Relaxed structures: Sr(001) on Ta2C(01−11) (anti-CdI2 structure)

The metal film is strained to fit the substrate, and the learned potential PET-MAD placed it. DFT then relaxed the substrate's upper half and the film's two nearest planes, with the rest of the film rigid.

The strained film alone (28 Sr atoms), relaxed in r2SCAN+rVV10:
28
Lattice="-7.757 5.6171 0 -6.2056 -11.2343 0 0 0 30.561" pbc="T T F"
Sr -5.932 -9.266 15.837
Sr -5.265 -5.249 15.836
Sr -9.471 -4.449 15.835
Sr -4.604 -1.237 15.836
Sr -8.817 -0.441 15.834
Sr -3.938 2.777 15.846
Sr -8.151 3.576 15.837
Sr -7.698 -6.851 18.877
Sr -11.914 -6.056 18.879
Sr -2.832 -3.646 18.877
Sr -7.04 -2.842 18.878
Sr -11.246 -2.044 18.877
Sr -2.167 0.368 18.878
Sr -6.38 1.165 18.874
Sr -5.932 -9.263 21.995
Sr -5.267 -5.251 21.995
Sr -9.478 -4.448 21.995
Sr -4.602 -1.239 21.995
Sr -8.813 -0.436 21.995
Sr -3.937 2.774 21.995
Sr -8.148 3.576 21.995
Sr -7.705 -6.856 25.028
Sr -11.916 -6.053 25.028
Sr -2.829 -3.646 25.028
Sr -7.04 -2.844 25.028
Sr -11.251 -2.041 25.028
Sr -2.164 0.366 25.028
Sr -6.375 1.169 25.028

The substrate's slab alone (28 C and 56 Ta atoms), relaxed in r2SCAN+rVV10:
84
Lattice="-7.757 5.6171 0 -6.2056 -11.2343 0 0 0 30.561" pbc="T T F"
C -9.308 -8.689 5.5
C -6.205 -8.689 5.5
C -10.86 -3.072 5.5
C -7.757 -3.072 5.5
C -4.654 -3.072 5.5
C -9.308 2.546 5.5
C -6.205 2.546 5.5
Ta -12.411 -4.563 5.564
Ta -9.308 -4.563 5.564
Ta -6.205 -4.563 5.564
Ta -3.102 -4.563 5.564
Ta -7.757 1.054 5.564
Ta -4.654 1.054 5.564
Ta -1.551 1.054 5.564
Ta -10.86 -7.21 5.847
Ta -7.757 -7.21 5.847
Ta -4.654 -7.21 5.847
Ta -9.308 -1.592 5.847
Ta -6.206 -1.593 5.847
Ta -3.103 -1.593 5.847
Ta -7.757 4.025 5.847
Ta -9.309 -8.91 7.819
Ta -6.206 -8.91 7.819
Ta -10.86 -3.292 7.819
Ta -7.757 -3.292 7.819
Ta -4.654 -3.292 7.819
Ta -9.309 2.325 7.819
Ta -6.206 2.325 7.819
C -10.86 -7.378 7.987
C -7.757 -7.378 7.987
C -4.654 -7.378 7.987
C -9.309 -1.761 7.987
C -6.206 -1.761 7.987
C -3.103 -1.761 7.987
C -7.757 3.856 7.987
Ta -12.411 -5.849 8.175
Ta -9.309 -5.849 8.175
Ta -6.206 -5.849 8.175
Ta -10.86 -0.232 8.175
Ta -7.757 -0.232 8.175
Ta -4.654 -0.232 8.175
Ta -1.551 -0.232 8.175
Ta -10.86 -7.621 10.16
Ta -7.757 -7.621 10.16
Ta -4.654 -7.621 10.16
Ta -9.309 -2.004 10.16
Ta -6.206 -2.004 10.16
Ta -3.103 -2.004 10.16
Ta -7.757 3.613 10.16
C -12.411 -6.092 10.347
C -9.308 -6.092 10.347
C -6.206 -6.092 10.347
C -10.86 -0.475 10.347
C -7.757 -0.475 10.347
C -4.654 -0.475 10.347
C -1.551 -0.475 10.347
Ta -6.205 -10.178 10.515
Ta -10.86 -4.561 10.515
Ta -7.757 -4.561 10.515
Ta -4.654 -4.561 10.515
Ta -9.308 1.056 10.515
Ta -6.205 1.057 10.515
Ta -3.103 1.056 10.515
Ta -12.411 -6.261 12.488
Ta -9.308 -6.261 12.488
Ta -6.205 -6.261 12.488
Ta -10.86 -0.644 12.488
Ta -7.757 -0.644 12.488
Ta -4.654 -0.644 12.488
Ta -1.551 -0.644 12.488
C -6.206 -10.399 12.835
Ta -7.757 -8.907 12.77
C -10.86 -4.781 12.835
C -7.757 -4.781 12.835
C -4.654 -4.781 12.835
Ta -12.411 -3.29 12.77
Ta -9.309 -3.29 12.77
Ta -6.206 -3.29 12.77
Ta -3.103 -3.29 12.77
C -9.309 0.836 12.835
C -6.206 0.836 12.835
C -3.103 0.836 12.835
Ta -7.757 2.328 12.77
Ta -4.654 2.328 12.77

The strained film alone (28 Sr atoms), relaxed in r2SCAN+rVV10:
28
Lattice="-7.757 5.6171 0 -6.2056 -11.2343 0 0 0 30.561" pbc="T T F"
Sr -5.993 -8.903 14.83
Sr -10.203 -8.101 14.83
Sr -5.328 -4.892 14.829
Sr -9.539 -4.09 14.83
Sr -4.663 -0.879 14.83
Sr -8.874 -0.076 14.83
Sr -8.209 3.935 14.83
Sr -7.763 -6.49 17.927
Sr -11.973 -5.687 17.927
Sr -2.886 -3.28 17.927
Sr -7.098 -2.476 17.927
Sr -11.308 -1.675 17.928
Sr -2.222 0.733 17.927
Sr -6.433 1.534 17.927
Sr -5.989 -8.896 21.098
Sr -10.2 -8.093 21.098
Sr -5.324 -4.883 21.098
Sr -9.535 -4.081 21.098
Sr -4.659 -0.871 21.098
Sr -8.87 -0.069 21.098
Sr -8.205 3.943 21.098
Sr -7.762 -6.488 24.131
Sr -11.973 -5.686 24.131
Sr -2.886 -3.279 24.131
Sr -7.097 -2.476 24.131
Sr -11.308 -1.674 24.131
Sr -2.221 0.734 24.131
Sr -6.432 1.536 24.131
